Relaxed structures from a DFT study of N on O's site in amorphous In-Ga oxide (In:Ga = 1:1)

They can include metastable forms and reference structures, such as a clean host or a free molecule. Learned potentials proposed many of the starting structures, and made any amorphous part.

A periodic cell (Ga36In36NO107, charge +1), relaxed in r2SCAN:
180
Lattice="13.1439 0 0 0 13.1439 0 0 0 13.1439" pbc="T T T"
Ga 3.71 6.66 0.002
O 2.683 2.013 0.067
In 10.423 7.364 0.112
O 0.17 3.68 0.24
O 5.668 7.46 0.189
O 3.81 12.624 0.16
Ga 12.741 9.961 0.342
O 9.426 5.485 0.545
In 2.711 10.703 0.464
Ga 7.923 0.383 0.638
O 12.733 0.782 0.56
Ga 5.202 3.608 0.602
O 12.13 6.185 0.672
In 7.42 6.398 0.661
In 8.095 10.153 0.857
O 11.385 11.348 0.886
O 6.788 4.456 0.996
Ga 8.187 3.254 1.062
O 8.713 8.127 1.051
In 11.351 4.209 1.178
O 0.899 11.182 1.357
In 0.977 2.161 1.479
O 3.433 7.792 1.453
In 3.816 0.837 1.738
O 7.32 1.761 1.714
O 9.807 3.035 1.828
O 7.916 12.075 1.794
Ga 12.008 12.827 1.849
O 12.48 8.927 1.916
In 5.304 8.598 1.983
O 4.659 2.751 2.089
O 4.23 10.607 2.156
O 10.367 0.38 2.507
O 1.995 0.751 2.646
O 12.315 2.734 2.655
O 6.792 6.911 2.692
O 6.916 9.707 2.675
O 1.868 3.611 2.776
In 12.278 7.159 2.863
O 5.33 0.384 3.087
O 9.619 10.02 3.074
In 0.259 10.388 3.141
In 6.101 11.651 3.071
O 4.147 5.45 3.244
Ga 10.606 2.089 3.319
O 11.53 5.203 3.273
In 2.735 7.108 3.292
In 8.45 8.19 3.261
Ga 6.09 2.145 3.354
O 12.74 12.366 3.486
O 6.81 3.936 3.613
O 0.857 6.335 3.622
O 2.01 9.208 3.599
In 9.359 12.046 3.56
Ga 5.967 5.556 3.668
Ga 3.381 3.831 3.764
In 0.267 4.272 3.925
Ga 3.608 10.222 3.872
O 10.419 7.42 3.982
O 4.464 8.386 4.006
In 1.304 0.118 4.462
O 9.729 3.474 4.53
O 4.606 2.759 4.633
Ga 10.225 5.49 4.62
O 7.355 1.817 4.841
O 12.689 9.362 4.831
O 2.534 11.554 4.762
O 7.534 12.034 4.785
O 8.404 5.67 4.886
In 10.589 9.445 4.9
O 5.116 10.856 4.875
O 10.845 1.196 5.036
Ga 7.911 3.692 5.103
O 8.294 8.696 5.309
O 10.429 11.515 5.288
O 2.34 4.356 5.388
O 5.756 6.118 5.431
O 12.837 3.2 5.577
In 1.47 9.172 5.623
O 2.783 7.31 5.658
Ga 4.637 7.58 5.714
Ga 7 0.369 5.861
O 2.251 1.399 5.88
In 6.895 10.209 5.853
Ga 11.463 12.861 5.944
Ga 4.044 1.789 6.052
O 5.164 0.334 6.224
O 0.155 12.835 6.181
In 10.919 2.901 6.258
In 7.529 6.888 6.308
O 10.788 5.081 6.393
In 3.814 11.789 6.501
Ga 2.436 5.767 6.609
O 5.932 8.421 6.707
In 1.271 3.191 6.9
O 7.306 4.062 6.925
O 10.694 9.049 6.944
O 2.861 9.954 6.944
O 0.796 8.34 7.365
O 7.744 0.053 7.557
O 1.015 5.231 7.617
O 3.983 5.79 7.583
O 10.973 0.02 7.737
Ga 0.998 0.352 7.728
O 9.486 2.358 7.666
O 4.082 2.609 7.736
O 5.429 11.22 7.73
Ga 12.268 8.771 7.812
O 7.767 10.067 7.771
In 5.389 4.303 7.918
O 8.727 7.154 8.033
Ga 9.208 9.015 7.99
O 2.877 13.009 8.137
In 10.582 5.605 8.338
O 0.64 1.999 8.369
Ga 2.394 8.801 8.367
Ga 9.344 0.552 8.493
Ga 8.226 3.409 8.495
O 11.896 7.144 8.667
In 5.84 9.4 8.687
Ga 6.427 12.449 8.67
O 4.122 8.304 8.801
O 0.419 12.253 8.945
Ga 3.92 1.202 9.094
Ga 0.346 6.101 9.176
O 5.998 6.054 9.256
O 12.004 9.809 9.281
In 11.597 11.844 9.308
O 5.725 0.827 9.385
Ga 3.965 6.538 9.443
O 2.014 7.015 9.41
O 6.664 3.356 9.509
O 12.232 4.619 9.467
O 9.083 4.759 9.459
O 9.507 12.063 9.605
O 9.285 9.131 9.848
O 1.842 9.732 9.811
In 7.859 7.066 10.028
In 2.114 11.707 9.985
O 8.879 1.583 10.079
O 6.738 11.332 10.143
O 3.815 4.766 10.19
Ga 8.486 10.752 10.412
O 3.04 1.926 10.539
O 6.574 8.646 10.503
In 11.322 8.321 10.557
O 3.893 12.582 10.657
Ga 12.362 3.372 10.81
O 11.859 1.555 10.928
In 6.866 1.719 10.982
In 5.752 4.723 10.977
O 13.033 6.993 10.967
O 9.872 6.848 11.182
In 1.93 8.229 11.278
O 4.017 7.377 11.373
O 11.808 12.006 11.416
Ga 9.974 1.847 11.633
In 9.253 4.801 11.613
In 2.763 3.672 11.686
O 7.372 5.819 11.697
O 1.396 12.856 11.651
Ga 12.857 0.298 11.921
Ga 2.986 0.623 11.926
Ga 5.346 8.725 11.925
In 5.385 11.715 11.929
O 5.449 2.909 12.044
O 10.88 3.585 12.004
N 0.577 4.085 12.011
O 3.939 10.014 12.003
O 8.998 10.797 12.213
O 8.386 2.871 12.323
O 6.723 0.159 12.395
Ga 0.27 5.96 12.461
O 11.399 9.022 12.499
O 1.149 9.65 12.528
Ga 10.403 11.891 12.566
O 9.602 0.433 12.829
O 1.877 6.669 12.775
O 4.036 4.855 13.041
O 6.29 10.095 12.992

A periodic cell (Ga36In36NO107, charge +1), relaxed in HSE06:
180
Lattice="13.1439 0 0 0 13.1439 0 0 0 13.1439" pbc="T T T"
O 2.667 2.019 0.068
In 10.41 7.36 0.102
O 0.158 3.677 0.236
O 5.683 7.492 0.195
O 3.795 12.634 0.16
Ga 12.759 9.942 0.346
O 9.409 5.505 0.533
In 2.725 10.706 0.457
Ga 7.919 0.376 0.635
O 12.765 0.775 0.58
Ga 5.21 3.627 0.604
O 12.116 6.185 0.669
In 7.41 6.402 0.661
In 8.068 10.15 0.812
O 11.428 11.352 0.864
O 6.801 4.46 1.008
O 8.71 8.138 1.041
Ga 8.194 3.25 1.053
In 11.352 4.221 1.175
O 0.939 11.136 1.374
In 0.981 2.183 1.489
O 3.45 7.734 1.48
In 3.811 0.837 1.736
O 7.348 1.757 1.714
O 9.817 3.05 1.821
O 7.929 12.058 1.779
O 12.502 8.912 1.921
Ga 12.034 12.815 1.855
In 5.295 8.565 2.012
O 4.679 2.727 2.064
O 4.238 10.57 2.157
O 10.396 0.365 2.521
O 12.313 2.757 2.65
O 6.913 9.702 2.628
O 2.004 0.792 2.66
O 6.796 6.907 2.703
O 1.856 3.632 2.798
In 12.265 7.169 2.889
O 5.348 0.36 3.039
O 9.633 10.014 3.095
In 0.273 10.364 3.146
In 6.106 11.633 3.065
In 8.456 8.213 3.237
Ga 6.08 2.131 3.344
Ga 10.615 2.09 3.307
O 11.52 5.22 3.282
O 4.14 5.439 3.299
In 2.732 7.085 3.301
In 9.364 12.032 3.544
O 12.786 12.339 3.471
O 6.778 3.928 3.638
O 0.847 6.348 3.636
O 2.018 9.204 3.632
Ga 5.967 5.558 3.69
Ga 3.36 3.827 3.804
In 0.246 4.284 3.919
Ga 3.612 10.223 3.879
O 10.402 7.421 3.986
O 4.449 8.371 4.014
In 1.329 0.105 4.457
O 9.712 3.47 4.524
O 4.569 2.705 4.612
Ga 10.207 5.491 4.626
O 2.596 11.594 4.746
O 7.337 1.804 4.833
O 12.686 9.32 4.816
O 7.543 12.026 4.773
O 8.391 5.657 4.904
In 10.592 9.448 4.908
O 5.144 10.831 4.866
O 10.873 1.215 5.029
Ga 7.897 3.677 5.103
O 8.283 8.698 5.281
O 10.455 11.524 5.256
O 2.341 4.333 5.423
O 5.765 6.129 5.451
O 12.805 3.266 5.586
In 1.45 9.082 5.624
O 2.793 7.277 5.685
Ga 4.64 7.586 5.715
In 6.91 10.207 5.84
Ga 6.989 0.356 5.851
O 2.234 1.394 5.897
Ga 11.468 12.871 5.936
Ga 4.031 1.765 6.062
O 5.155 0.308 6.207
In 10.894 2.911 6.241
O 0.157 12.845 6.157
In 7.539 6.917 6.287
O 10.746 5.078 6.406
In 3.82 11.765 6.504
Ga 2.453 5.736 6.637
O 5.937 8.431 6.692
In 1.227 3.196 6.899
O 7.304 4.007 6.927
O 2.848 9.928 6.897
O 10.678 9.07 6.953
O 0.776 8.356 7.394
O 7.732 0.055 7.551
O 1.017 5.233 7.633
O 3.981 5.726 7.621
Ga 1.018 0.348 7.698
O 9.507 2.352 7.678
O 4.13 2.582 7.738
O 10.963 13.142 7.724
Ga 12.245 8.776 7.83
O 7.755 10.072 7.751
O 5.405 11.214 7.759
In 5.415 4.28 7.908
O 8.691 7.173 8.034
Ga 9.192 9.025 8.002
O 2.887 13.005 8.136
O 0.656 1.984 8.355
In 10.594 5.59 8.35
Ga 2.405 8.809 8.356
Ga 9.343 0.543 8.486
Ga 8.239 3.394 8.5
O 11.874 7.146 8.669
In 5.832 9.388 8.664
Ga 6.428 12.442 8.671
O 4.126 8.27 8.756
O 0.42 12.238 8.901
Ga 3.928 1.198 9.104
Ga 0.343 6.12 9.179
O 5.995 6.026 9.256
O 11.994 9.81 9.298
In 11.605 11.848 9.301
O 5.725 0.805 9.412
Ga 3.958 6.525 9.447
O 2.01 7.029 9.418
O 6.674 3.342 9.507
O 12.237 4.631 9.474
O 9.089 4.756 9.454
O 9.518 12.065 9.591
O 9.279 9.152 9.849
O 1.913 9.754 9.804
In 7.831 7.057 10.018
In 2.094 11.732 9.975
O 8.878 1.581 10.08
O 6.755 11.341 10.143
O 3.803 4.79 10.254
Ga 8.497 10.774 10.418
O 6.544 8.628 10.466
O 3.072 1.942 10.554
In 11.305 8.325 10.565
O 3.87 12.583 10.665
Ga 12.354 3.414 10.84
O 11.86 1.603 10.963
In 6.87 1.718 10.984
In 5.759 4.707 10.955
O 13.02 6.999 10.959
O 9.849 6.861 11.176
In 1.933 8.253 11.267
O 4.013 7.398 11.381
O 11.794 12.059 11.397
Ga 9.972 1.862 11.633
In 9.237 4.817 11.612
O 1.379 12.897 11.614
In 2.753 3.674 11.709
O 7.358 5.819 11.691
Ga 12.85 0.33 11.931
Ga 2.974 0.632 11.927
Ga 5.35 8.738 11.921
In 5.376 11.734 11.906
O 10.865 3.621 12.007
N 0.574 4.106 12.047
O 3.948 10.023 12.027
O 5.48 2.933 12.051
O 9.028 10.806 12.212
O 8.393 2.882 12.317
O 6.718 0.167 12.394
Ga 0.266 5.988 12.462
O 11.412 8.995 12.508
O 1.148 9.679 12.498
Ga 10.418 11.909 12.571
O 9.601 0.442 12.828
O 1.862 6.719 12.769
O 6.317 10.126 12.908
O 4.004 4.851 13.082
Ga 3.694 6.659 13.133

A periodic cell (Ga36In36O108), relaxed in r2SCAN:
180
Lattice="13.1439 0 0 0 13.1439 0 0 0 13.1439" pbc="T T T"
In 10.474 7.384 0.133
O 3.814 12.746 0.128
O 5.686 7.492 0.16
O 13.075 3.942 0.327
Ga 12.772 9.93 0.391
In 2.724 10.714 0.41
O 12.731 0.85 0.546
Ga 5.34 3.531 0.533
O 9.522 5.437 0.518
Ga 7.994 0.381 0.607
In 7.45 6.388 0.616
O 12.162 6.351 0.824
In 8.062 10.137 0.835
Ga 8.283 3.24 1.024
O 6.882 4.435 0.994
O 8.731 8.114 1.047
O 11.395 11.384 0.957
O 0.912 11.206 1.286
In 0.891 2.374 1.406
In 11.337 4.342 1.4
O 3.382 7.687 1.404
In 3.741 0.894 1.748
O 7.358 1.761 1.666
O 7.937 12.071 1.773
O 9.849 3.04 1.891
Ga 12.004 12.911 1.855
O 4.685 2.752 2.011
In 5.271 8.558 1.968
O 12.442 9.031 2.013
O 4.202 10.582 2.111
O 10.363 0.41 2.561
O 1.916 0.916 2.624
O 6.785 6.914 2.639
O 6.885 9.702 2.646
O 12.338 2.712 2.823
O 1.857 3.738 2.759
In 12.304 7.21 2.879
O 5.311 0.383 3.034
In 6.096 11.655 3.034
O 9.595 10.022 3.114
O 4.15 5.465 3.226
In 0.296 10.48 3.154
Ga 6.086 2.14 3.308
In 2.719 7.111 3.302
In 8.438 8.192 3.264
Ga 10.619 2.1 3.407
O 11.558 5.236 3.376
O 12.777 12.44 3.475
O 6.781 3.929 3.605
Ga 5.977 5.566 3.63
O 2.001 9.239 3.618
In 9.357 12.043 3.559
O 0.846 6.387 3.712
Ga 3.358 3.877 3.781
Ga 3.592 10.247 3.848
In 0.291 4.293 4.02
O 10.422 7.459 3.976
O 4.441 8.38 3.984
In 1.294 0.226 4.466
O 4.56 2.724 4.567
O 9.71 3.498 4.574
Ga 10.193 5.553 4.626
O 2.531 11.627 4.725
O 7.328 1.821 4.824
O 8.366 5.716 4.803
O 7.51 12.03 4.759
In 10.609 9.467 4.915
O 12.706 9.484 4.87
O 5.089 10.86 4.854
O 10.84 1.246 5.128
Ga 7.891 3.705 5.085
O 8.256 8.689 5.303
O 10.44 11.549 5.303
O 2.343 4.386 5.397
O 5.758 6.143 5.378
O 12.85 3.255 5.691
O 2.764 7.339 5.667
Ga 4.619 7.558 5.718
In 1.459 9.196 5.659
Ga 6.989 0.366 5.838
In 6.867 10.2 5.836
O 2.24 1.484 5.904
Ga 11.465 12.896 5.986
Ga 4.052 1.817 6.053
O 5.148 0.34 6.207
O 0.165 12.919 6.219
In 10.921 2.994 6.322
In 7.507 6.869 6.304
O 10.748 5.177 6.359
In 3.778 11.806 6.505
Ga 2.45 5.787 6.634
O 5.894 8.428 6.71
O 7.274 4.154 6.888
O 10.704 8.979 6.949
In 1.294 3.172 6.991
O 2.734 10.05 7.055
O 0.791 8.295 7.372
O 7.772 0.024 7.513
O 4.048 5.894 7.528
O 9.448 2.392 7.666
O 4.078 2.611 7.742
O 1.163 5.137 7.73
O 7.756 10.083 7.749
O 5.411 11.217 7.713
O 11.007 0.035 7.789
Ga 0.958 0.346 7.827
Ga 12.264 8.686 7.867
In 5.333 4.322 8.013
O 8.7 7.19 8.003
Ga 9.203 9.037 7.988
O 2.85 13.047 8.123
In 10.547 5.703 8.299
Ga 8.216 3.516 8.431
Ga 9.352 0.548 8.477
O 0.533 2.009 8.49
Ga 2.298 8.797 8.455
Ga 6.464 12.419 8.636
In 5.823 9.392 8.681
O 11.942 7.11 8.808
O 4.056 8.35 8.825
O 12.07 4.432 9.018
O 0.453 12.196 9.004
Ga 3.958 1.149 9.126
O 5.785 0.817 9.336
O 6.017 6.108 9.288
O 11.961 9.782 9.291
O 9.007 4.886 9.414
Ga 0.408 5.724 9.408
Ga 3.976 6.58 9.444
In 11.614 11.834 9.374
O 6.695 3.361 9.481
O 1.976 6.936 9.472
O 9.522 12.018 9.588
O 9.243 9.099 9.853
In 7.878 7.077 10.04
O 1.731 9.647 9.956
In 2.166 11.618 10.033
O 8.93 1.508 10.07
O 3.931 4.76 10.052
O 6.75 11.323 10.124
Ga 12.484 3.093 10.232
Ga 8.495 10.737 10.424
O 3.082 1.984 10.513
O 6.524 8.638 10.502
In 11.377 8.263 10.593
O 3.899 12.656 10.593
O 11.968 1.349 10.788
O 0.773 4.227 10.806
In 6.97 1.693 10.925
In 5.813 4.716 11.007
O 12.969 6.744 11.16
O 9.892 6.872 11.227
In 1.76 7.967 11.341
O 3.928 7.44 11.422
O 10.997 3.497 11.488
In 2.731 3.827 11.546
O 11.882 11.892 11.486
Ga 10.093 1.83 11.55
In 9.395 4.779 11.56
O 7.462 5.79 11.698
O 1.458 12.789 11.7
Ga 2.965 0.724 11.907
Ga 5.295 8.777 11.917
O 3.953 10.159 11.929
In 5.404 11.79 11.899
Ga 12.908 0.229 11.953
O 5.586 2.82 11.999
O 9.015 10.786 12.224
O 6.822 0.134 12.347
O 8.53 2.869 12.311
O 11.434 9.07 12.502
Ga 0.227 5.53 12.573
O 2.004 5.991 12.579
Ga 10.44 11.854 12.602
O 9.685 0.428 12.802
O 4.362 4.863 12.836
O 1.236 9.32 12.767
O 6.266 10.133 12.968
O 2.551 2.188 13.106
Ga 3.74 6.571 13.121

A periodic cell (Ga36In36NO107, net moment 1 μB), relaxed in r2SCAN:
180
Lattice="13.1439 0 0 0 13.1439 0 0 0 13.1439" pbc="T T T"
O 3.772 12.774 0.136
In 10.388 7.432 0.162
O 5.672 7.515 0.189
O 0.098 4.107 0.319
Ga 12.75 9.963 0.408
In 2.721 10.732 0.45
O 12.712 0.908 0.514
Ga 5.257 3.514 0.535
Ga 7.992 0.394 0.629
O 9.427 5.523 0.578
In 7.407 6.381 0.659
O 12.081 6.412 0.843
In 8.054 10.175 0.848
O 11.402 11.432 0.93
O 6.793 4.43 1.028
Ga 8.194 3.235 1.083
O 8.668 8.163 1.07
In 11.286 4.217 1.151
O 0.91 11.225 1.314
In 0.915 2.419 1.365
O 3.365 7.7 1.413
O 7.312 1.734 1.717
In 3.746 0.85 1.801
O 7.947 12.085 1.8
Ga 11.99 12.97 1.839
O 9.764 3.091 1.949
O 4.646 2.726 2.028
In 5.26 8.571 2.001
O 12.438 9.037 2.014
O 4.199 10.592 2.127
O 10.355 0.444 2.591
O 1.892 0.935 2.597
O 12.294 2.717 2.705
O 6.756 6.926 2.669
O 6.88 9.713 2.669
O 1.84 3.736 2.793
In 12.238 7.214 2.894
O 5.297 0.365 3.094
In 6.118 11.657 3.08
O 4.142 5.461 3.228
O 9.6 10.031 3.152
In 0.26 10.486 3.168
Ga 6.069 2.131 3.341
O 11.484 5.223 3.265
In 2.703 7.105 3.307
In 8.423 8.2 3.287
Ga 10.599 2.149 3.44
O 12.753 12.455 3.455
O 6.768 3.91 3.641
Ga 5.973 5.552 3.648
O 1.985 9.259 3.629
In 9.384 12.051 3.587
O 0.812 6.393 3.687
Ga 3.346 3.882 3.799
In 0.18 4.305 3.907
Ga 3.58 10.259 3.862
O 10.393 7.463 3.978
O 4.416 8.383 3.996
In 1.284 0.222 4.428
O 4.53 2.698 4.571
O 9.716 3.492 4.641
Ga 10.174 5.512 4.581
O 2.579 11.684 4.701
O 8.345 5.709 4.779
O 7.529 12.026 4.789
O 7.308 1.823 4.868
O 12.68 9.459 4.874
O 5.105 10.833 4.872
In 10.581 9.447 4.966
Ga 7.893 3.691 5.127
O 10.878 1.284 5.164
O 8.281 8.676 5.341
O 2.412 4.393 5.446
O 5.736 6.131 5.392
O 10.443 11.54 5.352
O 12.848 3.245 5.589
O 2.757 7.327 5.664
Ga 4.623 7.563 5.724
In 1.421 9.132 5.652
Ga 7.022 0.362 5.886
O 2.24 1.417 5.944
In 6.892 10.19 5.869
Ga 11.453 12.915 6.008
Ga 4.064 1.795 6.067
O 5.17 0.332 6.236
O 0.164 12.868 6.173
O 10.776 5.245 6.308
In 7.511 6.807 6.33
In 10.946 3 6.459
In 3.822 11.786 6.485
Ga 2.439 5.802 6.668
O 5.914 8.409 6.72
In 1.295 3.189 6.854
O 7.279 4.249 6.925
O 10.731 8.859 6.988
O 2.721 10.046 6.993
O 0.819 8.253 7.404
O 9.2 2.288 7.524
O 7.782 13.08 7.54
O 4.035 5.927 7.557
Ga 1.054 0.26 7.711
O 4.099 2.612 7.741
O 1.094 5.146 7.722
O 5.437 11.193 7.712
O 11.022 0.073 7.819
O 7.795 10.042 7.779
Ga 12.278 8.537 7.904
In 5.329 4.347 8.011
O 8.707 7.129 8.042
Ga 9.218 8.963 8.014
O 2.899 13.004 8.139
In 10.566 5.551 8.286
O 0.667 1.945 8.384
Ga 2.35 8.861 8.435
Ga 9.341 0.573 8.495
Ga 8.195 3.478 8.472
O 11.556 3.661 8.483
In 5.885 9.389 8.704
Ga 6.454 12.409 8.659
O 4.098 8.405 8.841
O 12.037 6.891 8.857
O 0.446 12.21 8.96
Ga 3.982 1.177 9.134
O 6.01 6.115 9.306
O 12.002 9.686 9.3
In 11.614 11.773 9.335
O 5.803 0.818 9.356
Ga 0.571 5.893 9.43
O 6.656 3.37 9.502
O 9.025 4.83 9.481
Ga 4.045 6.628 9.457
O 2.054 7.037 9.47
O 9.531 12.018 9.595
Ga 12.675 2.788 9.654
O 9.284 9.088 9.874
O 1.778 9.717 9.932
In 2.16 11.694 10.036
O 8.97 1.584 10.096
O 3.895 4.803 10.063
In 7.885 7.043 10.065
O 6.745 11.303 10.137
N 0.706 4.175 10.378
Ga 8.503 10.726 10.422
O 3.053 2.018 10.475
O 6.57 8.633 10.536
In 11.39 8.228 10.645
O 3.904 12.698 10.629
O 11.919 1.476 10.768
In 6.974 1.707 10.966
In 5.763 4.691 11.033
O 9.894 6.849 11.246
O 13.047 6.847 11.222
In 1.862 8.092 11.342
O 3.976 7.471 11.42
O 11.867 11.965 11.441
In 2.617 3.878 11.506
Ga 10.098 1.912 11.633
In 9.319 4.769 11.645
O 1.424 12.898 11.649
O 7.408 5.785 11.722
Ga 12.869 0.32 11.907
Ga 2.959 0.789 11.906
Ga 5.327 8.806 11.937
In 5.388 11.81 11.918
O 5.509 2.788 12.008
O 3.941 10.16 11.962
O 10.905 3.551 12.099
O 9.011 10.808 12.225
O 6.824 0.127 12.367
O 8.385 2.846 12.353
O 2.035 6.068 12.539
O 11.402 9.094 12.526
Ga 10.435 11.888 12.574
O 9.682 0.457 12.824
O 4.328 4.874 12.836
Ga 0.251 5.815 12.787
O 1.217 9.378 12.766
O 6.262 10.164 12.981
O 2.528 2.264 13.058
Ga 3.779 6.599 13.129

A periodic cell (Ga36In36NO107, net moment 1 μB), relaxed in HSE06:
180
Lattice="13.1439 0 0 0 13.1439 0 0 0 13.1439" pbc="T T T"
In 10.372 7.43 0.147
O 3.752 12.787 0.137
O 5.684 7.539 0.198
O 0.084 4.126 0.341
Ga 12.765 9.942 0.417
O 12.732 0.905 0.526
Ga 5.269 3.527 0.536
In 2.733 10.714 0.455
Ga 7.981 0.383 0.625
O 9.413 5.538 0.567
In 7.4 6.382 0.662
O 12.06 6.42 0.839
In 8.031 10.174 0.811
O 11.439 11.435 0.913
O 6.808 4.431 1.038
Ga 8.201 3.226 1.075
In 11.275 4.223 1.14
O 8.669 8.176 1.063
O 0.941 11.183 1.328
In 0.922 2.436 1.368
O 3.381 7.668 1.436
O 7.333 1.728 1.718
In 3.752 0.833 1.811
O 7.96 12.068 1.791
Ga 12.012 12.962 1.845
O 9.77 3.095 1.943
O 4.663 2.694 1.999
In 5.258 8.547 2.024
O 12.453 9.029 2.027
O 4.203 10.567 2.13
O 10.385 0.43 2.615
O 1.909 0.961 2.606
O 6.879 9.711 2.632
O 12.294 2.731 2.699
O 6.766 6.924 2.677
O 1.833 3.744 2.811
In 12.22 7.209 2.887
O 5.319 0.341 3.062
In 6.133 11.641 3.083
O 9.615 10.032 3.179
In 0.272 10.469 3.175
Ga 6.062 2.121 3.334
O 11.466 5.233 3.266
O 4.136 5.457 3.271
In 2.698 7.095 3.316
In 8.435 8.226 3.267
Ga 10.608 2.152 3.437
O 12.801 12.44 3.44
In 9.389 12.044 3.583
O 6.738 3.905 3.662
Ga 5.975 5.557 3.665
O 0.803 6.4 3.669
O 1.993 9.263 3.662
Ga 3.332 3.881 3.829
In 0.159 4.316 3.879
Ga 3.586 10.263 3.866
O 10.387 7.468 3.982
O 4.404 8.375 3.999
In 1.309 0.213 4.425
O 4.498 2.654 4.546
O 9.701 3.485 4.637
Ga 10.157 5.51 4.585
O 2.623 11.71 4.7
O 8.334 5.694 4.796
O 7.536 12.02 4.785
O 7.292 1.813 4.862
O 12.688 9.463 4.883
O 5.124 10.817 4.865
In 10.598 9.454 4.973
Ga 7.879 3.681 5.13
O 10.912 1.307 5.168
O 8.26 8.678 5.315
O 10.465 11.553 5.331
O 5.749 6.152 5.403
O 2.432 4.374 5.479
O 12.822 3.323 5.585
O 2.764 7.31 5.685
Ga 4.625 7.573 5.718
In 1.416 9.098 5.662
Ga 7.006 0.354 5.879
In 6.897 10.188 5.865
O 2.223 1.431 5.95
Ga 11.459 12.927 6.006
Ga 4.051 1.787 6.069
O 5.157 0.319 6.22
O 0.169 12.886 6.159
O 10.724 5.243 6.322
In 7.521 6.845 6.305
In 10.931 3.015 6.449
In 3.829 11.773 6.49
Ga 2.464 5.781 6.688
O 5.908 8.423 6.712
In 1.254 3.2 6.838
O 7.263 4.197 6.928
O 10.716 8.875 6.997
O 2.725 10.033 6.972
O 0.806 8.279 7.426
O 9.225 2.288 7.549
O 7.769 13.095 7.538
O 4.047 5.887 7.582
Ga 1.06 0.267 7.697
O 4.145 2.591 7.741
O 1.105 5.147 7.73
O 5.427 11.195 7.728
O 11.015 0.051 7.814
O 7.784 10.042 7.762
Ga 12.261 8.54 7.915
In 5.349 4.327 8.016
O 8.668 7.144 8.041
Ga 9.203 8.968 8.026
O 2.898 13.006 8.131
In 10.579 5.537 8.297
O 0.667 1.95 8.37
Ga 2.358 8.868 8.434
Ga 9.342 0.566 8.496
Ga 8.197 3.474 8.471
O 11.573 3.667 8.467
In 5.876 9.386 8.69
Ga 6.46 12.404 8.662
O 4.1 8.386 8.822
O 12.027 6.89 8.855
O 0.439 12.207 8.935
Ga 3.989 1.169 9.13
O 6.006 6.09 9.322
O 11.987 9.68 9.315
In 11.614 11.769 9.331
O 5.799 0.795 9.384
Ga 0.579 5.899 9.431
O 6.667 3.364 9.509
O 9.036 4.826 9.475
Ga 4.049 6.617 9.457
O 2.055 7.044 9.475
Ga 12.68 2.791 9.642
O 9.535 12.007 9.575
O 9.266 9.094 9.877
O 1.814 9.73 9.933
In 2.133 11.711 10.029
O 8.964 1.563 10.109
O 3.893 4.809 10.095
In 7.864 7.042 10.058
O 6.756 11.304 10.136
N 0.715 4.176 10.371
Ga 8.51 10.736 10.427
O 3.079 2.011 10.477
O 6.541 8.618 10.509
O 3.879 12.68 10.633
In 11.394 8.219 10.653
O 11.921 1.517 10.784
In 6.973 1.708 10.97
In 5.765 4.689 11.033
O 13.044 6.84 11.215
O 9.888 6.855 11.239
In 1.867 8.094 11.336
O 3.971 7.481 11.432
O 11.847 12.009 11.423
In 2.618 3.864 11.493
Ga 10.085 1.923 11.637
In 9.305 4.781 11.643
O 1.404 12.926 11.619
O 7.403 5.793 11.72
Ga 12.859 0.347 11.91
Ga 2.944 0.789 11.906
Ga 5.329 8.811 11.936
In 5.375 11.82 11.899
O 5.533 2.81 12.011
O 3.949 10.162 11.99
O 10.878 3.566 12.11
O 9.032 10.816 12.226
O 8.383 2.853 12.347
O 6.807 0.133 12.369
O 2.022 6.09 12.547
O 11.415 9.073 12.532
Ga 10.444 11.902 12.582
O 9.676 0.462 12.83
O 4.332 4.883 12.848
Ga 0.245 5.826 12.794
O 1.221 9.372 12.753
O 6.282 10.187 12.918
O 2.49 2.284 13.029
Ga 3.768 6.599 13.126
